Relaxed structures from a DFT study of CCCH2CHO adsorbed on W(110)

They can include metastable forms and reference structures, such as a clean host or a free molecule. Learned potentials proposed many of the starting structures, and made any amorphous part.

A slab (C4H3OW64), relaxed in rev-vdW-DF2 with the first 32 atoms held:
72
Lattice="10.9878 0 0 -3.6626 10.3594 0 0 0 22.5" pbc="T T F"
W 0 0 6
W 2.747 0 6
W 5.494 0 6
W 8.241 0 6
W -0.916 2.59 6
W 1.831 2.59 6
W 4.578 2.59 6
W 7.325 2.59 6
W -1.831 5.18 6
W 0.916 5.18 6
W 3.663 5.18 6
W 6.41 5.18 6
W -2.747 7.769 6
W 0 7.769 6
W 2.747 7.769 6
W 5.494 7.769 6
W 0.916 1.295 8.243
W 3.663 1.295 8.243
W 6.41 1.295 8.243
W 9.156 1.295 8.243
W 0 3.885 8.243
W 2.747 3.885 8.243
W 5.494 3.885 8.243
W 8.241 3.885 8.243
W -0.916 6.475 8.243
W 1.831 6.475 8.243
W 4.578 6.475 8.243
W 7.325 6.475 8.243
W -1.831 9.064 8.243
W 0.916 9.064 8.243
W 3.663 9.064 8.243
W 6.41 9.064 8.243
W -0.001 0.003 10.495
W 2.737 0.016 10.487
W 5.492 0 10.491
W -0.908 2.594 10.494
W 1.841 2.6 10.468
W 4.583 2.592 10.493
W 7.325 2.595 10.493
W 0.919 5.178 10.475
W 3.661 5.18 10.495
W 6.403 5.184 10.488
W 9.151 5.184 10.494
W 5.486 7.749 10.465
W -0.013 7.773 10.501
W 2.742 7.771 10.488
W 8.219 7.771 10.511
W 4.576 10.358 10.496
W 3.679 1.297 12.647
W -0.019 3.888 12.642
W 2.733 3.869 12.643
W 8.225 3.894 12.649
W 4.611 6.498 12.645
W 3.632 9.073 12.65
W 0.933 1.277 12.7
W 6.387 1.311 12.668
W 5.492 3.907 12.661
W -0.845 6.404 12.661
W 1.828 6.468 12.65
W 7.319 6.516 12.731
W 0.934 9.061 12.669
W 6.349 9.078 12.662
W 9.086 1.349 12.753
W -1.765 9.095 12.771
C 10.336 0.441 14.025
O -2.121 7.215 14.136
C -3.226 9.955 14.23
C -1.559 8.38 14.827
H -0.713 8.053 15.438
C -2.612 9.275 15.441
H 7.615 8.729 16.034
H -2.116 10.01 16.098

A slab (C4H3OW64), relaxed in rev-vdW-DF2 with the first 32 atoms held:
72
Lattice="10.9878 0 0 -3.6626 10.3594 0 0 0 22.5" pbc="T T F"
W 0 0 6
W 2.747 0 6
W 5.494 0 6
W 8.241 0 6
W -0.916 2.59 6
W 1.831 2.59 6
W 4.578 2.59 6
W 7.325 2.59 6
W -1.831 5.18 6
W 0.916 5.18 6
W 3.663 5.18 6
W 6.41 5.18 6
W -2.747 7.769 6
W 0 7.769 6
W 2.747 7.769 6
W 5.494 7.769 6
W 0.916 1.295 8.243
W 3.663 1.295 8.243
W 6.41 1.295 8.243
W 9.156 1.295 8.243
W 0 3.885 8.243
W 2.747 3.885 8.243
W 5.494 3.885 8.243
W 8.241 3.885 8.243
W -0.916 6.475 8.243
W 1.831 6.475 8.243
W 4.578 6.475 8.243
W 7.325 6.475 8.243
W -1.831 9.064 8.243
W 0.916 9.064 8.243
W 3.663 9.064 8.243
W 6.41 9.064 8.243
W 0 0.001 10.495
W 5.494 0.002 10.491
W 8.238 0.004 10.488
W -0.912 2.587 10.474
W 1.826 2.578 10.468
W 4.56 2.594 10.486
W 7.318 2.601 10.5
W 0.915 5.171 10.494
W 3.66 5.18 10.495
W 6.401 5.2 10.511
W 9.151 5.184 10.494
W -0.004 7.768 10.493
W 2.748 7.772 10.496
W 5.511 7.784 10.465
W 8.235 7.774 10.488
W -0.916 10.354 10.493
W 0.926 1.314 12.643
W 3.667 1.279 12.647
W -0.009 3.902 12.642
W -0.929 6.487 12.649
W 6.399 9.026 12.645
W 3.645 9.09 12.65
W 6.42 1.279 12.668
W 9.162 1.301 12.65
W 8.331 3.842 12.66
W 2.77 3.874 12.7
W 4.546 6.527 12.662
W 7.285 6.467 12.731
W -1.853 9.059 12.66
W 0.893 9.081 12.668
W 5.488 3.812 12.77
W 1.757 6.523 12.753
C 3.031 5.647 14.025
O 7.141 4.773 14.135
C 4.191 4.903 14.23
C 6.23 3.854 14.826
H 6.822 3.166 15.436
C 5.035 4.549 15.441
H 5.296 5.447 16.035
H 4.507 3.834 16.096

A slab (C4H3OW64), relaxed in rev-vdW-DF2 with the first 32 atoms held:
72
Lattice="10.9878 0 0 -3.6626 10.3594 0 0 0 22.5" pbc="T T F"
W 0 0 6
W 2.747 0 6
W 5.494 0 6
W 8.241 0 6
W -0.916 2.59 6
W 1.831 2.59 6
W 4.578 2.59 6
W 7.325 2.59 6
W -1.831 5.18 6
W 0.916 5.18 6
W 3.663 5.18 6
W 6.41 5.18 6
W -2.747 7.769 6
W 0 7.769 6
W 2.747 7.769 6
W 5.494 7.769 6
W 0.916 1.295 8.243
W 3.663 1.295 8.243
W 6.41 1.295 8.243
W 9.156 1.295 8.243
W 0 3.885 8.243
W 2.747 3.885 8.243
W 5.494 3.885 8.243
W 8.241 3.885 8.243
W -0.916 6.475 8.243
W 1.831 6.475 8.243
W 4.578 6.475 8.243
W 7.325 6.475 8.243
W -1.831 9.064 8.243
W 0.916 9.064 8.243
W 3.663 9.064 8.243
W 6.41 9.064 8.243
W -0.909 2.629 10.453
W 1.836 2.591 10.479
W 4.591 2.583 10.493
W 7.335 2.59 10.533
W -1.823 5.194 10.469
W 0.925 5.186 10.492
W 3.67 5.181 10.479
W 6.432 5.168 10.504
W -0.003 7.771 10.493
W 2.741 7.764 10.482
W 5.486 7.766 10.501
W 8.238 7.768 10.493
W 1.833 10.338 10.479
W -3.662 10.355 10.492
W -0.916 10.356 10.485
W 4.571 10.355 10.497
W 0.943 1.293 12.641
W 3.623 1.271 12.636
W 9.232 1.304 12.611
W -0.011 3.873 12.636
W 2.762 3.877 12.643
W 1.843 6.48 12.648
W 4.598 6.464 12.642
W 0.901 9.059 12.646
W 6.362 1.241 12.744
W 5.442 3.9 12.682
W 7.345 6.445 12.661
W -0.918 6.452 12.65
W -1.822 9.049 12.668
W 3.654 9.074 12.727
W 8.298 3.865 12.825
W 6.47 9.018 12.761
C 5.206 9.989 13.987
C 7.873 0.604 14.23
O 6.267 2.773 14.199
C 7.6 2.981 14.804
C 7.908 1.606 15.401
H 7.49 3.756 15.581
H 8.902 1.587 15.876
H 7.152 1.364 16.172

A slab (C4H3OW64), relaxed in rev-vdW-DF2 with the first 32 atoms held:
72
Lattice="10.9878 0 0 -3.6626 10.3594 0 0 0 22.5" pbc="T T F"
W 0 0 6
W 2.747 0 6
W 5.494 0 6
W 8.241 0 6
W -0.916 2.59 6
W 1.831 2.59 6
W 4.578 2.59 6
W 7.325 2.59 6
W -1.831 5.18 6
W 0.916 5.18 6
W 3.663 5.18 6
W 6.41 5.18 6
W -2.747 7.769 6
W 0 7.769 6
W 2.747 7.769 6
W 5.494 7.769 6
W 0.916 1.295 8.243
W 3.663 1.295 8.243
W 6.41 1.295 8.243
W 9.156 1.295 8.243
W 0 3.885 8.243
W 2.747 3.885 8.243
W 5.494 3.885 8.243
W 8.241 3.885 8.243
W -0.916 6.475 8.243
W 1.831 6.475 8.243
W 4.578 6.475 8.243
W 7.325 6.475 8.243
W -1.831 9.064 8.243
W 0.916 9.064 8.243
W 3.663 9.064 8.243
W 6.41 9.064 8.243
W 8.236 0.001 10.491
W 10.984 0.001 10.482
W -0.912 2.594 10.483
W 1.837 2.59 10.498
W 4.58 2.597 10.494
W 7.326 2.611 10.478
W -1.828 5.176 10.492
W 0.925 5.175 10.498
W 3.671 5.183 10.504
W 6.417 5.193 10.473
W -0.009 7.755 10.464
W 2.722 7.785 10.512
W 5.481 7.774 10.49
W 8.233 7.767 10.492
W -0.914 10.322 10.463
W 1.818 10.356 10.516
W 0.897 1.294 12.642
W 3.615 1.292 12.63
W 9.187 1.314 12.649
W 8.259 3.884 12.65
W -0.923 6.478 12.639
W 4.557 6.506 12.646
W 7.31 6.467 12.645
W -1.82 9.066 12.629
W 6.464 1.287 12.683
W -0.003 3.887 12.669
W 5.514 3.884 12.696
W 1.827 6.478 12.654
W 3.709 9.127 12.697
W 6.404 9.08 12.65
W 2.707 3.919 12.777
W 0.88 9.046 12.842
C 3.993 2.954 14.026
C 5.112 2.119 14.153
C 2.489 10.22 14.608
O 1.321 9.403 14.69
C 5.784 1.255 15.23
H 3.305 9.735 15.185
H 6.67 1.748 15.656
H 5.064 1.043 16.042

A slab (C4H3OW64), relaxed in rev-vdW-DF2 with the first 32 atoms held:
72
Lattice="10.9878 0 0 -3.6626 10.3594 0 0 0 22.5" pbc="T T F"
W 0 0 6
W 2.747 0 6
W 5.494 0 6
W 8.241 0 6
W -0.916 2.59 6
W 1.831 2.59 6
W 4.578 2.59 6
W 7.325 2.59 6
W -1.831 5.18 6
W 0.916 5.18 6
W 3.663 5.18 6
W 6.41 5.18 6
W -2.747 7.769 6
W 0 7.769 6
W 2.747 7.769 6
W 5.494 7.769 6
W 0.916 1.295 8.243
W 3.663 1.295 8.243
W 6.41 1.295 8.243
W 9.156 1.295 8.243
W 0 3.885 8.243
W 2.747 3.885 8.243
W 5.494 3.885 8.243
W 8.241 3.885 8.243
W -0.916 6.475 8.243
W 1.831 6.475 8.243
W 4.578 6.475 8.243
W 7.325 6.475 8.243
W -1.831 9.064 8.243
W 0.916 9.064 8.243
W 3.663 9.064 8.243
W 6.41 9.064 8.243
W 5.48 0.003 10.526
W 8.229 0.003 10.497
W 10.985 0.003 10.482
W -0.908 2.59 10.48
W 1.849 2.573 10.51
W 4.577 2.59 10.515
W 7.332 2.622 10.462
W -1.826 5.178 10.487
W 0.927 5.161 10.49
W 3.67 5.18 10.503
W 6.419 5.206 10.458
W -0.004 7.738 10.458
W 2.738 7.773 10.495
W 5.473 7.786 10.498
W 8.232 7.771 10.492
W -0.909 10.341 10.488
W 9.183 1.309 12.649
W 8.27 3.89 12.638
W -0.921 6.463 12.636
W 4.557 6.522 12.644
W 7.316 6.464 12.64
W -1.872 9.047 12.627
W 0.921 1.271 12.65
W 6.494 1.325 12.678
W -0.008 3.877 12.663
W 5.526 3.921 12.671
W 1.829 6.464 12.66
W 0.89 8.952 12.667
W 3.656 9.114 12.737
W 6.387 9.084 12.659
W 3.649 1.204 12.805
W 2.709 3.887 12.76
C 4.002 3.048 14.049
C 5.205 2.368 14.201
O 0.818 10.162 14.311
C 5.898 0.102 14.554
H 2.668 9.668 15.192
C 5.816 1.473 15.271
H 6.8 1.837 15.599
H 5.147 1.378 16.146
